Relaxed point defects in In2GaAlN4 (R3m)

Each is one defect in a periodic cell, named by the atoms that it adds and removes. Nearby atoms may have rearranged, and its site needn't be the most stable one. Unless it was free, the lattice is the bulk crystal's, which may come from another functional.

In in place of one N atom (Al9Ga9In19N35, charge +2), loosely relaxed in r2SCAN+rVV10:
72
Lattice="-9.9544 0 0 -4.9772 8.6208 0 -1.6591 -0.9579 -10.9958" pbc="T T T"
In -8.316 -0.931 -10.974
In -6.635 1.943 -10.99
In -14.943 4.823 -10.982
In -11.592 0.045 -9.383
N -3.247 1.719 -8.85
N -6.628 1.917 -8.86
N -11.636 4.71 -8.878
N -8.244 4.835 -8.861
N -9.964 7.625 -8.865
N -10.016 1.744 -8.823
N -5.046 4.834 -8.837
N -13.266 7.617 -8.835
In -6.626 0.005 -8.007
In -8.284 2.894 -8.026
In -4.969 2.88 -8.009
In -13.271 5.685 -7.985
In -9.982 5.689 -8.039
In -11.625 2.855 -7.925
In -6.654 5.934 -7.948
In -3.596 -0.095 -7.626
In -9.641 -0.049 -7.608
N -8.296 2.884 -5.863
N -9.951 5.763 -5.895
N -6.631 0.02 -5.836
N -11.613 2.881 -5.807
N -4.968 2.878 -5.84
N -6.638 5.74 -5.784
N -13.27 5.754 -5.831
N -9.929 0.017 -5.598
N -3.356 0.02 -5.604
Ga -9.943 3.87 -5.255
Ga -11.591 6.704 -5.253
Ga -8.235 1.016 -5.152
Ga -1.671 0.995 -5.154
Ga -6.632 3.837 -5.204
Ga -3.322 3.842 -5.195
Ga -8.316 6.655 -5.179
Ga -4.98 6.654 -5.155
Ga -5.025 1.007 -5.124
N -3.318 3.847 -3.256
N -9.948 3.898 -3.327
N -11.571 6.707 -3.324
N -8.336 6.69 -3.266
N -8.27 0.989 -3.239
N -4.999 0.987 -3.205
N -1.664 0.984 -3.237
N -6.638 3.838 -3.25
N -4.973 6.705 -3.236
Al -9.955 2.025 -2.829
Al -13.189 7.638 -2.813
Al -6.712 7.642 -2.798
Al -6.633 1.944 -2.669
Al -3.329 1.941 -2.693
Al -11.611 4.82 -2.732
Al -8.297 4.808 -2.707
Al -4.977 4.798 -2.689
Al -9.962 7.682 -2.687
N -9.953 2.078 -1.012
N -13.142 7.612 -0.985
N -6.739 7.632 -0.969
N -11.625 4.838 -0.868
N -6.629 1.933 -0.82
N -3.333 1.938 -0.846
N -8.288 4.832 -0.846
N -4.974 4.812 -0.839
N -9.959 7.7 -0.825
In -9.934 -0.027 -0.688
In -11.637 2.921 -0.084
In -8.276 2.918 -0.062
In -3.301 0.032 -0.002
In -9.96 5.774 -0.018
In -6.621 5.784 -0.005

In in place of one N atom (Al9Ga9In19N35, charge +4), loosely relaxed in r2SCAN+rVV10:
72
Lattice="-9.9544 0 0 -4.9772 8.6208 0 -1.6591 -0.9579 -10.9958" pbc="T T T"
In -3.328 1.899 -10.957
In -14.895 4.772 -10.972
In -11.597 4.81 -10.992
In -8.292 4.856 -10.944
In -6.701 7.626 -10.942
In -5.895 -0.409 -10.184
N -6.535 1.73 -8.973
N -13.08 7.662 -8.959
N -9.9 1.88 -8.896
N -3.263 1.864 -8.855
N -11.529 4.748 -8.887
N -8.226 4.743 -8.852
N -4.928 4.751 -8.858
N -6.582 7.607 -8.851
N -9.974 7.653 -8.458
In -9.864 -0.042 -8.075
In -8.213 2.793 -8.054
In -13.187 5.711 -8.066
In -11.553 2.837 -8.016
In -4.931 2.816 -8.027
In -6.576 5.697 -7.976
In -3.225 -0.018 -7.949
In -9.898 5.644 -7.935
In -6.701 0.02 -7.619
N -9.918 -0.028 -5.876
N -8.254 2.842 -5.871
N -4.949 2.851 -5.858
N -13.179 5.709 -5.892
N -3.277 -0.01 -5.789
N -11.57 2.86 -5.839
N -9.921 5.704 -5.772
N -6.603 5.745 -5.818
N -6.631 -0.013 -5.588
Ga -14.81 6.645 -5.371
Ga -11.582 0.985 -5.311
Ga -8.305 6.684 -5.289
Ga -8.317 0.973 -5.165
Ga -4.924 0.972 -5.185
Ga -9.905 3.788 -5.201
Ga -6.609 3.804 -5.244
Ga -3.281 3.801 -5.249
Ga -11.571 6.644 -5.162
N -4.892 6.668 -3.389
Al -6.492 7.591 -3.388
N -1.653 0.89 -3.257
N -6.615 3.833 -3.289
N -3.298 3.821 -3.268
N -8.31 0.953 -3.233
N -4.971 0.974 -3.244
N -9.918 3.803 -3.241
N -11.593 6.685 -3.207
N -8.229 6.755 -3.242
Al -4.963 4.795 -2.779
Al -9.925 1.903 -2.688
Al -6.653 1.935 -2.749
Al -3.368 1.962 -2.744
Al -11.58 4.763 -2.69
Al -8.254 4.767 -2.718
Al -13.271 7.656 -2.748
Al -10.017 7.706 -2.734
In -7.63 8.231 -1.164
N -6.661 1.939 -0.89
N -8.25 4.846 -0.86
N -4.992 4.922 -0.917
N -13.388 7.62 -0.895
N -3.314 1.764 -0.828
N -9.991 1.856 -0.833
N -11.588 4.769 -0.837
N -9.815 7.757 -0.824
In -6.807 0.008 -0.118
In -5.058 3.031 -0.132
In -8.337 2.901 -0.012

In in place of one N atom (Al9Ga9In19N35, charge -2), loosely relaxed in r2SCAN+rVV10:
72
Lattice="-9.9544 0 0 -4.9772 8.6208 0 -1.6591 -0.9579 -10.9958" pbc="T T T"
In -4.956 -0.918 -10.975
In -13.263 1.946 -10.957
In -11.626 4.83 -10.991
In -8.271 4.877 -10.957
In -8.355 -0.932 -10.935
In -9.987 1.934 -10.937
In -6.636 1.955 -10.943
In -14.962 4.876 -10.935
In -6.502 7.482 -9.378
N -11.641 4.876 -8.863
N -9.871 7.724 -8.852
N -6.617 1.874 -8.821
N -3.297 1.933 -8.839
N -9.955 2.001 -8.821
N -8.324 4.705 -8.835
N -4.954 4.673 -8.801
N -13.321 7.722 -8.797
In -9.924 5.788 -8.066
In -6.607 -0.054 -7.989
In -8.266 2.832 -7.973
In -11.625 2.953 -8.012
In -13.336 5.786 -8.002
In -3.241 0.041 -7.861
In -4.955 2.795 -7.938
In -9.951 0.134 -7.798
In -6.651 5.552 -7.794
N -9.954 5.765 -5.902
N -6.619 0.022 -5.803
N -11.615 2.91 -5.828
N -8.283 2.886 -5.799
N -4.981 2.87 -5.764
N -13.272 5.755 -5.823
N -9.917 0.042 -5.669
N -3.346 0.03 -5.712
N -6.648 5.697 -5.663
Ga -9.949 3.887 -5.272
Ga -11.589 6.704 -5.275
Ga -8.248 0.987 -5.187
Ga -1.669 1.001 -5.208
Ga -3.318 3.851 -5.202
Ga -8.336 6.699 -5.236
Ga -4.973 6.701 -5.218
Ga -4.99 0.971 -5.144
Ga -6.634 3.801 -5.124
N -8.274 1.005 -3.254
N -1.666 1.009 -3.27
N -9.955 3.931 -3.335
N -11.571 6.706 -3.336
N -8.364 6.701 -3.305
N -4.977 6.717 -3.281
N -4.99 0.989 -3.2
N -6.64 3.835 -3.188
N -3.319 3.862 -3.249
Al -6.732 7.641 -2.856
Al -9.951 2.069 -2.85
Al -13.192 7.643 -2.849
Al -3.322 1.955 -2.676
Al -11.617 4.831 -2.697
Al -8.304 4.825 -2.677
Al -4.978 4.817 -2.673
Al -9.967 7.691 -2.682
Al -6.638 1.943 -2.629
N -13.158 7.635 -1.05
N -6.781 7.638 -1.056
N -9.964 2.147 -1.047
In -9.981 0.085 -0.822
N -6.649 1.952 -0.79
N -3.318 1.964 -0.837
N -11.645 4.838 -0.847
N -8.285 4.831 -0.826
N -4.976 4.827 -0.831
N -9.977 7.719 -0.833

In in place of one N atom (Al9Ga9In19N35, charge +3, atomic moments summing to 0.7 μB), loosely relaxed in r2SCAN+rVV10:
72
Lattice="-9.9544 0 0 -4.9772 8.6208 0 -1.6591 -0.9579 -10.9958" pbc="T T T"
In -8.29 -0.923 -10.97
In -4.979 -0.919 -10.979
In -6.633 1.953 -10.987
In -14.931 4.81 -10.977
In -8.29 4.811 -10.986
In -11.61 0.22 -9.512
N -3.243 1.757 -8.863
N -6.635 1.918 -8.858
N -11.63 4.728 -8.872
N -8.254 4.834 -8.855
N -9.964 7.63 -8.851
N -10.028 1.768 -8.844
N -5.028 4.833 -8.845
N -13.272 7.624 -8.84
In -6.638 0.007 -7.993
In -8.287 2.895 -8.01
In -4.981 2.89 -8.004
In -13.266 5.697 -7.977
In -9.98 5.696 -8.012
In -6.644 5.905 -7.977
In -11.623 2.889 -7.903
In -9.691 -0.054 -7.661
In -3.581 -0.063 -7.668
N -8.3 2.879 -5.852
N -9.952 5.741 -5.869
N -6.634 0.015 -5.827
N -11.613 2.876 -5.789
N -4.964 2.875 -5.844
N -13.272 5.753 -5.825
N -6.635 5.754 -5.813
N -9.938 0.012 -5.636
N -3.331 0.011 -5.642
Ga -11.591 6.699 -5.25
Ga -8.247 1.009 -5.151
Ga -9.945 3.846 -5.219
Ga -6.631 3.835 -5.216
Ga -3.325 3.842 -5.19
Ga -8.316 6.653 -5.194
Ga -4.977 6.662 -5.16
Ga -5.018 0.999 -5.14
Ga -1.658 0.993 -5.142
N -6.635 3.842 -3.26
N -9.948 3.856 -3.275
N -11.565 6.699 -3.32
N -8.34 6.684 -3.279
N -8.281 0.98 -3.222
N -4.991 0.978 -3.221
N -1.655 0.976 -3.213
N -3.319 3.845 -3.25
N -4.975 6.717 -3.23
Al -9.951 1.991 -2.757
Al -13.169 7.631 -2.818
Al -6.733 7.632 -2.805
Al -6.622 1.941 -2.685
Al -3.335 1.937 -2.698
Al -11.612 4.816 -2.735
Al -8.295 4.805 -2.718
Al -4.977 4.8 -2.692
Al -9.959 7.676 -2.694
N -13.113 7.607 -0.971
N -6.778 7.618 -0.958
N -3.343 1.932 -0.85
N -8.297 4.846 -0.862
N -11.61 4.853 -0.877
N -6.612 1.931 -0.837
N -9.951 1.991 -0.848
N -4.974 4.824 -0.839
N -9.954 7.701 -0.833
In -14.919 8.463 -0.742
In -8.212 2.962 -0.072
In -1.74 2.964 -0.092
In -9.955 5.787 -0.006

In in place of one N atom (Al9Ga9In19N35, charge +1, atomic moments summing to 0.7 μB), loosely relaxed in r2SCAN+rVV10:
72
Lattice="-9.9544 0 0 -4.9772 8.6208 0 -1.6591 -0.9579 -10.9958" pbc="T T T"
In -8.313 -0.935 -10.971
In -4.961 -0.928 -10.991
In -6.634 1.943 -10.982
In -14.937 4.823 -10.984
In -8.281 4.826 -10.993
In -11.622 -0.104 -9.354
N -6.637 1.948 -8.853
N -11.615 4.692 -8.878
N -8.229 4.851 -8.855
N -10.014 7.632 -8.869
N -10.009 1.735 -8.806
N -3.282 1.761 -8.832
N -5.029 4.841 -8.846
N -13.202 7.61 -8.847
In -6.633 0.039 -7.996
In -8.308 2.903 -8.024
In -4.969 2.902 -8.003
In -13.247 5.686 -8.001
In -9.977 5.704 -8.048
In -11.625 2.83 -7.933
In -6.623 5.944 -7.937
In -9.667 -0.124 -7.644
In -3.61 -0.089 -7.648
N -8.294 2.896 -5.858
N -9.952 5.766 -5.899
N -6.63 0.031 -5.826
N -11.613 2.886 -5.806
N -4.975 2.888 -5.829
N -6.639 5.749 -5.774
N -13.265 5.755 -5.836
N -9.918 0.033 -5.608
N -3.366 0.031 -5.607
Ga -9.945 3.876 -5.259
Ga -11.59 6.709 -5.26
Ga -8.242 1.022 -5.162
Ga -1.669 0.994 -5.165
Ga -6.634 3.845 -5.201
Ga -3.32 3.845 -5.198
Ga -8.32 6.667 -5.189
Ga -4.972 6.67 -5.167
Ga -5.025 1.015 -5.122
N -3.317 3.849 -3.255
N -9.948 3.902 -3.33
N -11.57 6.706 -3.328
N -8.339 6.686 -3.272
N -8.266 0.995 -3.243
N -5 0.991 -3.199
N -1.664 0.985 -3.242
N -6.637 3.842 -3.245
N -4.97 6.707 -3.245
Al -9.953 2.028 -2.833
Al -13.187 7.643 -2.819
Al -6.713 7.64 -2.806
Al -6.635 1.948 -2.661
Al -3.326 1.942 -2.687
Al -11.609 4.817 -2.727
Al -8.297 4.805 -2.699
Al -4.976 4.801 -2.689
Al -9.961 7.681 -2.69
N -9.953 2.083 -1.025
N -13.143 7.614 -0.995
N -6.745 7.625 -0.981
N -11.622 4.823 -0.866
N -6.633 1.937 -0.814
N -3.328 1.94 -0.842
N -8.285 4.813 -0.838
N -4.973 4.813 -0.841
N -9.958 7.692 -0.835
In -9.939 -0.017 -0.71
In -11.623 2.903 -0.046
In -8.293 2.896 -0.023
In -9.958 5.768 -0.015

In in place of one N atom (Al9Ga9In19N35, charge -1, atomic moments summing to 0.7 μB), loosely relaxed in r2SCAN+rVV10:
72
Lattice="-9.9544 0 0 -4.9772 8.6208 0 -1.6591 -0.9579 -10.9958" pbc="T T T"
In -4.966 -0.923 -10.985
In -13.265 1.933 -10.956
In -14.952 4.865 -10.962
In -8.281 4.86 -10.982
In -8.344 -0.936 -10.943
In -9.981 1.92 -10.94
In -6.634 1.953 -10.949
In -6.515 7.544 -9.37
N -11.636 4.81 -8.867
N -9.931 7.704 -8.867
N -9.95 1.937 -8.802
N -6.616 1.925 -8.824
N -3.308 1.905 -8.825
N -4.979 4.746 -8.819
N -8.298 4.762 -8.845
N -13.238 7.704 -8.814
In -9.955 5.779 -8.067
In -6.593 0.004 -7.977
In -4.949 2.846 -7.953
In -11.622 2.903 -7.992
In -8.278 2.863 -7.982
In -13.298 5.778 -8.008
In -3.323 0.005 -7.856
In -9.854 0.063 -7.78
In -6.647 5.573 -7.754
N -9.957 5.769 -5.907
N -6.621 0.036 -5.802
N -11.615 2.909 -5.823
N -8.285 2.903 -5.811
N -4.982 2.89 -5.779
N -13.272 5.763 -5.832
N -3.351 0.041 -5.715
N -9.919 0.052 -5.667
N -6.65 5.72 -5.658
Ga -9.953 3.89 -5.266
Ga -11.59 6.712 -5.273
Ga -8.249 1.007 -5.179
Ga -1.672 1.004 -5.2
Ga -3.317 3.859 -5.2
Ga -8.348 6.71 -5.228
Ga -4.963 6.711 -5.206
Ga -4.992 0.992 -5.141
Ga -6.635 3.811 -5.123
N -1.667 1.004 -3.265
N -9.956 3.923 -3.329
N -3.32 3.862 -3.25
N -11.57 6.704 -3.338
N -8.368 6.698 -3.303
N -4.976 6.722 -3.275
N -8.275 1.008 -3.249
N -4.991 0.992 -3.2
N -6.64 3.84 -3.192
Al -6.74 7.639 -2.856
Al -9.953 2.064 -2.836
Al -13.185 7.644 -2.849
Al -3.323 1.955 -2.676
Al -11.617 4.826 -2.701
Al -8.308 4.82 -2.679
Al -4.976 4.818 -2.677
Al -9.97 7.689 -2.686
Al -6.637 1.945 -2.63
N -6.791 7.627 -1.053
N -9.963 2.118 -1.025
N -13.15 7.63 -1.047
In -9.983 0.05 -0.837
N -6.645 1.948 -0.789
N -3.319 1.961 -0.835
N -11.64 4.82 -0.846
N -8.291 4.811 -0.823
N -4.976 4.826 -0.832
N -9.978 7.706 -0.837
In -9.968 5.778 -0.001
